Relaxed structures from a DFT study of MoCp(CO)2(NO) adsorbed on Mo(110) precovered with 9.1 NH per nm²

They can include metastable forms and reference structures, such as a clean host or a free molecule. Learned potentials proposed many of the starting structures, and made any amorphous part.

A slab (C7H21Mo101N17O3), relaxed in rev-vdW-DF2 with the first 50 atoms held:
149
Lattice="13.6343 0 0 -4.5448 12.8545 0 0 0 25" pbc="T T F"
Mo 0 0 6
Mo 2.727 0 6
Mo 5.454 0 6
Mo 8.181 0 6
Mo 10.907 0 6
Mo -0.909 2.571 6
Mo 1.818 2.571 6
Mo 4.545 2.571 6
Mo 7.272 2.571 6
Mo 9.998 2.571 6
Mo -1.818 5.142 6
Mo 0.909 5.142 6
Mo 3.636 5.142 6
Mo 6.363 5.142 6
Mo 9.089 5.142 6
Mo -2.727 7.713 6
Mo 0 7.713 6
Mo 2.727 7.713 6
Mo 5.454 7.713 6
Mo 8.181 7.713 6
Mo -3.636 10.284 6
Mo -0.909 10.284 6
Mo 1.818 10.284 6
Mo 4.545 10.284 6
Mo 7.272 10.284 6
Mo 0.909 1.286 8.226
Mo 3.636 1.286 8.226
Mo 6.363 1.286 8.226
Mo 9.089 1.286 8.226
Mo 11.816 1.286 8.226
Mo 0 3.856 8.226
Mo 2.727 3.856 8.226
Mo 5.454 3.856 8.226
Mo 8.181 3.856 8.226
Mo 10.907 3.856 8.226
Mo -0.909 6.427 8.226
Mo 1.818 6.427 8.226
Mo 4.545 6.427 8.226
Mo 7.272 6.427 8.226
Mo 9.999 6.427 8.226
Mo -1.818 8.998 8.226
Mo 0.909 8.998 8.226
Mo 3.636 8.998 8.226
Mo 6.363 8.998 8.226
Mo 9.089 8.998 8.226
Mo -2.727 11.569 8.226
Mo 0 11.569 8.226
Mo 2.727 11.569 8.226
Mo 5.454 11.569 8.226
Mo 8.181 11.569 8.226
Mo 5.453 0.029 10.444
Mo 13.616 0.033 10.445
Mo -0.905 2.572 10.444
Mo 4.552 2.598 10.447
Mo 7.312 2.552 10.42
Mo 6.369 5.144 10.442
Mo 9.132 5.061 10.424
Mo -2.691 7.687 10.418
Mo 5.424 7.715 10.449
Mo -0.021 7.766 10.434
Mo 7.235 10.229 10.42
Mo -0.941 10.33 10.408
Mo 4.514 10.254 10.444
Mo 3.634 12.837 10.445
Mo 6.361 12.797 10.43
Mo 2.697 0.057 10.479
Mo 10.018 2.504 10.461
Mo 1.807 2.634 10.497
Mo -1.807 5.12 10.455
Mo 0.891 5.2 10.482
Mo 3.602 5.184 10.459
Mo 2.706 7.733 10.482
Mo 8.213 7.653 10.462
Mo 1.81 10.33 10.46
Mo 9.985 10.279 10.507
Mo 6.444 1.357 12.639
Mo 5.486 3.881 12.553
Mo 7.316 6.351 12.6
Mo 9.211 8.799 12.587
Mo 8.081 11.178 12.645
Mo -0.104 11.648 12.624
Mo 11.902 0.859 12.694
Mo 9.219 1.195 12.717
Mo 0.811 1.607 12.736
Mo 11.034 3.479 12.688
Mo -0.038 4.205 12.735
Mo 10.05 6.069 12.675
Mo -1.032 6.798 12.69
Mo 0.793 9.143 12.655
Mo -1.856 9.29 12.737
Mo 5.308 11.464 12.709
Mo -2.884 11.801 12.654
Mo 3.677 1.373 12.762
Mo 8.227 3.785 12.774
Mo 2.723 3.978 12.785
Mo 4.549 6.463 12.765
Mo 1.736 6.607 12.796
Mo 6.354 8.89 12.773
Mo 3.522 9.042 12.776
Mo 2.665 11.668 12.76
N -0.894 2.526 13.749
N 10.764 7.731 13.706
N 9.066 12.718 13.709
N 11.795 5.148 13.753
N 6.686 2.979 13.929
N 4.293 4.784 13.924
N 10.441 0.104 14.022
N 9.556 2.795 14
N 1.412 4.951 14.034
N 8.556 5.472 13.99
N 6.088 7.203 13.98
N 3.234 7.399 14.021
N 0.374 7.605 14.007
N 7.934 9.623 13.991
N 5.016 9.885 14.005
N 2.143 10.067 13.959
C 5.157 0.106 14.145
N 2.242 1.432 14.263
C -1.653 10.98 14.342
O 6.485 0.111 14.423
O 3.066 2.602 14.426
H 10.805 7.784 14.733
H 9.098 12.732 14.738
H 12.742 2.515 14.78
H 11.776 5.155 14.784
O -1.755 9.771 14.792
H 6.623 2.875 14.949
H 4.265 4.701 14.947
H 10.452 0.09 15.048
H 9.588 2.709 15.023
H 8.496 5.482 15.016
H 6.099 7.18 15.007
H 3.218 7.433 15.047
H 0.37 7.72 15.028
H 7.936 9.616 15.019
H 4.951 9.89 15.031
H 2.032 10.122 14.979
H 1.457 4.991 15.06
Mo -1.158 12.748 15.074
H 1.241 12.487 16.884
H -0.559 10.455 16.96
C -0.775 11.516 17.049
C 0.164 12.581 16.999
C 3.99 0.959 17.098
H 4.419 1.957 17.057
C 2.605 0.645 17.196
H 1.795 1.369 17.242
H -3.014 11.526 17.195
C -2.082 12.084 17.16

A slab (C7H21Mo101N17O3), relaxed in rev-vdW-DF2 with the first 50 atoms held:
149
Lattice="13.6343 0 0 -4.5448 12.8545 0 0 0 25" pbc="T T F"
Mo 0 0 6
Mo 2.727 0 6
Mo 5.454 0 6
Mo 8.181 0 6
Mo 10.907 0 6
Mo -0.909 2.571 6
Mo 1.818 2.571 6
Mo 4.545 2.571 6
Mo 7.272 2.571 6
Mo 9.998 2.571 6
Mo -1.818 5.142 6
Mo 0.909 5.142 6
Mo 3.636 5.142 6
Mo 6.363 5.142 6
Mo 9.089 5.142 6
Mo -2.727 7.713 6
Mo 0 7.713 6
Mo 2.727 7.713 6
Mo 5.454 7.713 6
Mo 8.181 7.713 6
Mo -3.636 10.284 6
Mo -0.909 10.284 6
Mo 1.818 10.284 6
Mo 4.545 10.284 6
Mo 7.272 10.284 6
Mo 0.909 1.286 8.226
Mo 3.636 1.286 8.226
Mo 6.363 1.286 8.226
Mo 9.089 1.286 8.226
Mo 11.816 1.286 8.226
Mo 0 3.856 8.226
Mo 2.727 3.856 8.226
Mo 5.454 3.856 8.226
Mo 8.181 3.856 8.226
Mo 10.907 3.856 8.226
Mo -0.909 6.427 8.226
Mo 1.818 6.427 8.226
Mo 4.545 6.427 8.226
Mo 7.272 6.427 8.226
Mo 9.999 6.427 8.226
Mo -1.818 8.998 8.226
Mo 0.909 8.998 8.226
Mo 3.636 8.998 8.226
Mo 6.363 8.998 8.226
Mo 9.089 8.998 8.226
Mo -2.727 11.569 8.226
Mo 0 11.569 8.226
Mo 2.727 11.569 8.226
Mo 5.454 11.569 8.226
Mo 8.181 11.569 8.226
Mo 2.774 0.013 10.45
Mo 10.925 0.001 10.432
Mo 9.98 2.539 10.447
Mo 4.513 2.579 10.416
Mo 7.236 2.572 10.388
Mo 12.713 2.555 10.435
Mo 0.837 5.122 10.449
Mo 3.553 5.13 10.447
Mo 9.003 5.113 10.444
Mo 11.736 5.108 10.448
Mo -0.007 7.71 10.45
Mo 8.175 7.718 10.448
Mo 0.027 0.023 10.46
Mo 5.476 0.018 10.48
Mo 8.209 0.004 10.461
Mo 1.806 2.552 10.494
Mo 6.281 5.128 10.452
Mo -2.723 7.725 10.459
Mo 2.728 7.717 10.453
Mo 5.451 7.726 10.457
Mo -3.554 10.311 10.451
Mo -0.834 10.292 10.47
Mo 1.899 10.3 10.469
Mo 4.615 10.302 10.472
Mo 7.346 10.313 10.462
Mo 6.397 1.321 12.578
Mo 9.065 1.335 12.564
Mo 0.903 1.298 12.666
Mo 11.789 1.279 12.701
Mo 5.426 3.889 12.674
Mo 8.13 3.872 12.705
Mo 10.814 3.906 12.689
Mo -1.317 6.355 12.673
Mo 1.421 6.362 12.676
Mo 4.138 6.402 12.686
Mo 6.865 6.422 12.679
Mo 9.575 6.395 12.671
Mo 1.293 8.995 12.678
Mo 6.745 9.049 12.688
Mo 9.5 9.031 12.675
Mo 4.047 9.057 12.709
Mo 0.076 11.535 12.716
Mo 8.266 11.521 12.701
Mo -2.654 11.595 12.723
Mo 3.745 1.348 12.786
Mo -0.088 3.824 12.788
Mo 2.653 3.871 12.793
Mo -1.413 8.979 12.758
Mo 2.787 11.573 12.823
Mo 5.516 11.61 12.797
N 0.01 7.643 13.712
N 10.887 7.641 13.72
N 2.726 7.7 13.738
N 5.451 7.718 13.745
N 8.182 7.73 13.737
N 10.336 0.505 13.974
N -0.459 2.106 13.984
N -1.451 4.771 13.99
N 1.3 4.794 14.027
N 4.089 4.793 13.974
N 6.779 4.771 13.965
N 9.48 4.77 13.983
N 1.412 10.526 13.976
N 9.601 10.643 13.971
N 6.895 10.667 14.003
N 4.137 10.661 14.06
C 5.2 0.26 14.184
N 2.258 1.184 14.218
O 2.932 2.475 14.433
C -1.374 10.874 14.411
O 6.518 0.357 14.472
H -0.017 7.696 14.741
H 10.898 7.705 14.749
H 2.711 7.694 14.769
H 5.455 7.718 14.776
H 8.199 7.727 14.768
O -1.423 9.659 14.816
H 10.296 0.512 14.999
H -0.412 2.105 15.009
H 4.057 4.721 14.999
H -1.547 4.798 15.011
H 6.704 4.778 14.989
H 9.445 4.792 15.008
H 1.449 10.579 15
H 9.665 10.624 14.995
H 6.998 10.668 15.025
H 1.288 4.777 15.054
H 4.161 10.65 15.088
Mo -1.062 12.69 15.123
H 1.299 12.137 16.948
H 4.884 1.797 16.968
C 4.291 0.892 17.075
C 0.252 12.407 17.058
C 2.88 0.821 17.203
H 2.2 1.669 17.194
H -0.805 10.432 17.151
C -0.848 11.518 17.171
H -3.055 11.917 17.336
C -2.041 12.301 17.252

A slab (C7H21Mo101N17O3), relaxed in rev-vdW-DF2 with the first 50 atoms held:
149
Lattice="13.6343 0 0 -4.5448 12.8545 0 0 0 25" pbc="T T F"
Mo 0 0 6
Mo 2.727 0 6
Mo 5.454 0 6
Mo 8.181 0 6
Mo 10.907 0 6
Mo -0.909 2.571 6
Mo 1.818 2.571 6
Mo 4.545 2.571 6
Mo 7.272 2.571 6
Mo 9.998 2.571 6
Mo -1.818 5.142 6
Mo 0.909 5.142 6
Mo 3.636 5.142 6
Mo 6.363 5.142 6
Mo 9.089 5.142 6
Mo -2.727 7.713 6
Mo 0 7.713 6
Mo 2.727 7.713 6
Mo 5.454 7.713 6
Mo 8.181 7.713 6
Mo -3.636 10.284 6
Mo -0.909 10.284 6
Mo 1.818 10.284 6
Mo 4.545 10.284 6
Mo 7.272 10.284 6
Mo 0.909 1.286 8.226
Mo 3.636 1.286 8.226
Mo 6.363 1.286 8.226
Mo 9.089 1.286 8.226
Mo 11.816 1.286 8.226
Mo 0 3.856 8.226
Mo 2.727 3.856 8.226
Mo 5.454 3.856 8.226
Mo 8.181 3.856 8.226
Mo 10.907 3.856 8.226
Mo -0.909 6.427 8.226
Mo 1.818 6.427 8.226
Mo 4.545 6.427 8.226
Mo 7.272 6.427 8.226
Mo 9.999 6.427 8.226
Mo -1.818 8.998 8.226
Mo 0.909 8.998 8.226
Mo 3.636 8.998 8.226
Mo 6.363 8.998 8.226
Mo 9.089 8.998 8.226
Mo -2.727 11.569 8.226
Mo 0 11.569 8.226
Mo 2.727 11.569 8.226
Mo 5.454 11.569 8.226
Mo 8.181 11.569 8.226
Mo 0.06 0.024 10.445
Mo 2.828 0.034 10.432
Mo 5.542 0.022 10.428
Mo -0.894 2.556 10.442
Mo 7.321 2.587 10.434
Mo 0.889 5.126 10.448
Mo 9.085 5.138 10.442
Mo 11.803 5.104 10.431
Mo 6.33 5.163 10.427
Mo 5.358 7.71 10.446
Mo 8.085 7.711 10.445
Mo 10.826 7.706 10.448
Mo 9.976 10.31 10.43
Mo 1.861 2.571 10.457
Mo 4.581 2.596 10.452
Mo 10.035 2.553 10.476
Mo 3.586 5.144 10.454
Mo -0.058 7.691 10.456
Mo 2.647 7.7 10.458
Mo -0.926 10.25 10.487
Mo 1.814 10.293 10.469
Mo 4.526 10.285 10.465
Mo 7.257 10.288 10.463
Mo 3.714 12.841 10.465
Mo 6.424 12.84 10.466
Mo 5.48 3.901 12.555
Mo 9.893 6.452 12.647
Mo -2.22 9.027 12.632
Mo 0.333 11.573 12.617
Mo -2.418 11.674 12.637
Mo 1.063 1.286 12.732
Mo 6.525 1.308 12.657
Mo 9.261 1.348 12.688
Mo 0.056 3.776 12.695
Mo 8.137 3.875 12.661
Mo -1.124 6.363 12.681
Mo 7.203 6.469 12.7
Mo 3.18 8.944 12.704
Mo 8.709 8.941 12.689
Mo 5.919 8.979 12.692
Mo 3.057 11.619 12.742
Mo 5.779 11.647 12.73
Mo 8.536 11.586 12.67
Mo 3.842 1.265 12.778
Mo 11.973 1.275 12.787
Mo 2.74 3.803 12.794
Mo 10.922 3.873 12.776
Mo 1.623 6.383 12.776
Mo 4.428 6.418 12.763
Mo 0.46 8.823 12.786
N 1.743 10.235 13.696
N 7.249 10.271 13.747
N 9.982 10.291 13.69
N 4.492 10.271 13.764
N 6.694 2.987 13.88
N 4.244 4.731 13.937
N 13.338 0.321 13.989
N 10.508 0.402 14.028
N 9.434 3.011 13.959
N 12.301 2.956 14.011
N 1.367 4.706 14.01
N 11.152 5.563 14.015
N 0.213 7.201 14.018
N 3.048 7.323 14.001
N 5.851 7.333 13.984
N 8.614 7.327 13.995
C -1.041 10.757 14.058
C 5.408 0.115 14.237
N 2.44 1.148 14.292
O -0.989 9.437 14.344
O 3.167 2.42 14.446
O 6.706 0.21 14.546
H -3.589 10.298 14.718
H 1.728 10.317 14.725
H 4.502 10.252 14.796
H 7.276 10.274 14.777
H 6.724 2.878 14.901
H 13.492 0.346 15.004
H 9.433 2.916 14.981
H 12.361 2.924 15.036
H 4.237 4.63 14.959
H 1.329 4.739 15.035
H 11.162 5.545 15.041
H 0.111 7.269 15.037
H 3.003 7.323 15.027
H 5.829 7.328 15.011
H 8.562 7.288 15.02
H 10.532 0.49 15.051
Mo -0.893 12.493 15.054
H -0.961 10.033 16.828
H 1.304 11.522 16.896
C -0.904 11.111 16.957
C 0.285 11.89 16.988
C 4.46 0.41 17.14
H -3.065 11.717 17.102
C -2.015 12 17.087
C 3.045 0.471 17.201
H 5.144 1.254 17.17
H 2.454 1.382 17.259

A slab (C7H21Mo101N17O3), relaxed in rev-vdW-DF2 with the first 50 atoms held:
149
Lattice="13.6343 0 0 -4.5448 12.8545 0 0 0 25" pbc="T T F"
Mo 0 0 6
Mo 2.727 0 6
Mo 5.454 0 6
Mo 8.181 0 6
Mo 10.907 0 6
Mo -0.909 2.571 6
Mo 1.818 2.571 6
Mo 4.545 2.571 6
Mo 7.272 2.571 6
Mo 9.998 2.571 6
Mo -1.818 5.142 6
Mo 0.909 5.142 6
Mo 3.636 5.142 6
Mo 6.363 5.142 6
Mo 9.089 5.142 6
Mo -2.727 7.713 6
Mo 0 7.713 6
Mo 2.727 7.713 6
Mo 5.454 7.713 6
Mo 8.181 7.713 6
Mo -3.636 10.284 6
Mo -0.909 10.284 6
Mo 1.818 10.284 6
Mo 4.545 10.284 6
Mo 7.272 10.284 6
Mo 0.909 1.286 8.226
Mo 3.636 1.286 8.226
Mo 6.363 1.286 8.226
Mo 9.089 1.286 8.226
Mo 11.816 1.286 8.226
Mo 0 3.856 8.226
Mo 2.727 3.856 8.226
Mo 5.454 3.856 8.226
Mo 8.181 3.856 8.226
Mo 10.907 3.856 8.226
Mo -0.909 6.427 8.226
Mo 1.818 6.427 8.226
Mo 4.545 6.427 8.226
Mo 7.272 6.427 8.226
Mo 9.999 6.427 8.226
Mo -1.818 8.998 8.226
Mo 0.909 8.998 8.226
Mo 3.636 8.998 8.226
Mo 6.363 8.998 8.226
Mo 9.089 8.998 8.226
Mo -2.727 11.569 8.226
Mo 0 11.569 8.226
Mo 2.727 11.569 8.226
Mo 5.454 11.569 8.226
Mo 8.181 11.569 8.226
Mo 9.968 2.546 10.434
Mo 4.526 2.573 10.434
Mo 7.246 2.562 10.431
Mo 12.697 2.559 10.435
Mo 3.562 5.133 10.445
Mo 9.02 5.119 10.425
Mo 11.756 5.106 10.422
Mo 8.177 7.709 10.441
Mo -3.552 10.302 10.442
Mo 4.632 10.293 10.445
Mo 3.663 12.851 10.425
Mo 0.036 0.019 10.474
Mo 2.751 0.028 10.454
Mo 5.461 0.016 10.49
Mo 1.813 2.568 10.457
Mo 0.838 5.113 10.46
Mo 6.277 5.142 10.453
Mo -2.708 7.709 10.472
Mo 0.01 7.717 10.459
Mo 2.73 7.709 10.451
Mo 5.464 7.712 10.456
Mo -0.82 10.291 10.483
Mo 1.899 10.298 10.472
Mo 7.357 10.295 10.452
Mo 6.392 12.853 10.466
Mo 8.122 3.901 12.625
Mo 9.611 6.425 12.627
Mo 11.754 1.206 12.669
Mo 0.826 1.317 12.699
Mo 6.41 1.264 12.651
Mo 9.041 1.329 12.676
Mo 10.807 3.804 12.693
Mo -0.11 3.854 12.721
Mo 5.424 3.881 12.665
Mo -1.32 6.32 12.684
Mo 1.44 6.37 12.679
Mo 4.153 6.378 12.691
Mo 6.916 6.383 12.695
Mo 1.297 9.003 12.691
Mo 4.074 9.018 12.688
Mo 6.78 9.034 12.684
Mo 9.527 9.025 12.663
Mo -2.568 11.532 12.693
Mo 2.834 11.521 12.703
Mo 3.643 1.325 12.759
Mo 2.633 3.851 12.79
Mo -1.366 8.977 12.782
Mo 8.326 11.531 12.757
Mo 0.128 11.585 12.769
Mo 5.549 11.563 12.774
N 0.027 7.615 13.73
N 10.917 7.631 13.709
N 2.743 7.699 13.739
N 5.472 7.701 13.742
N 8.216 7.721 13.72
N 10.308 0.398 13.964
N 13.097 0.393 13.954
N 9.376 2.988 13.959
N -1.514 4.716 14.011
N 6.832 4.722 13.977
N 1.268 4.777 14.002
N 4.087 4.764 13.972
N 1.485 10.597 13.974
N 4.153 10.645 14.003
N 6.919 10.63 14.012
N 9.671 10.6 13.961
N 2.199 1.225 14.243
C 5.056 0.51 14.309
O 2.915 2.48 14.432
C -1.335 10.862 14.419
O 6.156 1.085 14.722
H 10.898 7.684 14.739
H 0.009 7.667 14.761
H 2.731 7.687 14.77
H 5.454 7.712 14.773
H 8.25 7.725 14.75
O -1.358 9.648 14.839
H 10.411 0.425 14.985
H 13.169 0.378 14.978
H 9.371 2.898 14.981
H 6.767 4.649 15
H -1.511 4.748 15.038
H 4.063 4.674 14.996
H 1.212 4.761 15.028
H 1.579 10.603 14.997
H 6.966 10.64 15.038
H 9.784 10.573 14.98
H 4.127 10.658 15.03
Mo -1.157 12.688 15.151
H 4.506 1.918 17.04
H 1.216 12.394 17.001
C 4.025 0.948 17.134
C 0.142 12.535 17.099
C 2.631 0.704 17.234
H 1.853 1.464 17.233
H -0.673 10.444 17.152
C -0.845 11.517 17.187
H -3.083 11.641 17.332
C -2.123 12.149 17.262

A slab (H16Mo100N16), relaxed in rev-vdW-DF2 with the first 50 atoms held:
132
Lattice="13.6343 0 0 -4.5448 12.8545 0 0 0 25" pbc="T T F"
Mo 0 0 6
Mo 2.727 0 6
Mo 5.454 0 6
Mo 8.181 0 6
Mo 10.907 0 6
Mo -0.909 2.571 6
Mo 1.818 2.571 6
Mo 4.545 2.571 6
Mo 7.272 2.571 6
Mo 9.998 2.571 6
Mo -1.818 5.142 6
Mo 0.909 5.142 6
Mo 3.636 5.142 6
Mo 6.363 5.142 6
Mo 9.089 5.142 6
Mo -2.727 7.713 6
Mo 0 7.713 6
Mo 2.727 7.713 6
Mo 5.454 7.713 6
Mo 8.181 7.713 6
Mo -3.636 10.284 6
Mo -0.909 10.284 6
Mo 1.818 10.284 6
Mo 4.545 10.284 6
Mo 7.272 10.284 6
Mo 0.909 1.286 8.226
Mo 3.636 1.286 8.226
Mo 6.363 1.286 8.226
Mo 9.089 1.286 8.226
Mo 11.816 1.286 8.226
Mo 0 3.856 8.226
Mo 2.727 3.856 8.226
Mo 5.454 3.856 8.226
Mo 8.181 3.856 8.226
Mo 10.907 3.856 8.226
Mo -0.909 6.427 8.226
Mo 1.818 6.427 8.226
Mo 4.545 6.427 8.226
Mo 7.272 6.427 8.226
Mo 9.999 6.427 8.226
Mo -1.818 8.998 8.226
Mo 0.909 8.998 8.226
Mo 3.636 8.998 8.226
Mo 6.363 8.998 8.226
Mo 9.089 8.998 8.226
Mo -2.727 11.569 8.226
Mo 0 11.569 8.226
Mo 2.727 11.569 8.226
Mo 5.454 11.569 8.226
Mo 8.181 11.569 8.226
Mo 5.461 0.005 10.426
Mo 13.622 0.03 10.447
Mo 7.299 2.538 10.449
Mo 1.774 2.65 10.443
Mo 9.134 5.068 10.45
Mo -2.699 7.7 10.422
Mo -0.014 7.765 10.425
Mo 4.527 10.243 10.441
Mo 7.238 10.224 10.435
Mo 1.824 10.315 10.443
Mo -0.915 10.362 10.42
Mo 3.653 12.849 10.412
Mo 6.367 12.804 10.434
Mo 2.695 0.07 10.476
Mo 10.016 2.511 10.475
Mo -0.906 2.575 10.451
Mo 4.536 2.578 10.462
Mo 6.36 5.125 10.467
Mo 11.818 5.133 10.461
Mo 0.882 5.204 10.481
Mo 3.598 5.171 10.491
Mo 2.708 7.733 10.485
Mo 5.42 7.702 10.469
Mo 8.205 7.655 10.471
Mo 9.977 10.3 10.484
Mo 3.619 1.339 12.549
Mo 5.469 3.826 12.626
Mo 7.316 6.346 12.624
Mo 9.213 8.808 12.617
Mo -1.867 9.329 12.622
Mo -0.052 11.702 12.616
Mo 2.661 11.712 12.61
Mo -2.796 11.767 12.627
Mo 11.924 0.861 12.692
Mo 9.193 1.177 12.748
Mo 6.433 1.33 12.653
Mo 0.871 1.557 12.667
Mo 11.047 3.484 12.696
Mo 2.759 3.945 12.734
Mo -0.024 4.208 12.717
Mo 10.06 6.116 12.714
Mo -1.02 6.809 12.692
Mo 0.732 9.152 12.668
Mo 8.087 11.175 12.659
Mo 5.33 11.452 12.699
Mo 8.243 3.799 12.787
Mo 4.546 6.464 12.782
Mo 1.737 6.606 12.79
Mo 6.335 8.887 12.791
Mo 3.484 9.071 12.781
N -0.833 2.509 13.721
N 10.85 7.824 13.75
N -4.461 12.7 13.692
N 11.804 5.154 13.762
N 1.991 10.255 13.911
N 10.462 0.106 14.012
N 9.572 2.791 14.006
N 6.723 2.9 13.969
N 4.247 4.732 13.96
N 1.441 4.902 14.012
N 8.562 5.471 14.018
N 6.077 7.199 14.006
N 3.219 7.418 14.022
N 0.386 7.6 14.025
N 7.916 9.618 14.006
N 4.985 9.896 14.007
H -4.467 12.718 14.723
H -0.82 2.492 14.753
H 11.803 5.148 14.793
H -2.745 7.846 14.778
H 1.936 10.307 14.935
H 10.49 0.086 15.039
H 9.602 2.721 15.03
H 6.727 2.865 14.994
H 4.214 4.759 14.986
H 1.483 4.97 15.036
H 8.499 5.476 15.043
H 6.1 7.18 15.033
H 3.2 7.451 15.049
H 0.417 7.668 15.049
H 7.909 9.624 15.033
H 4.926 9.913 15.032
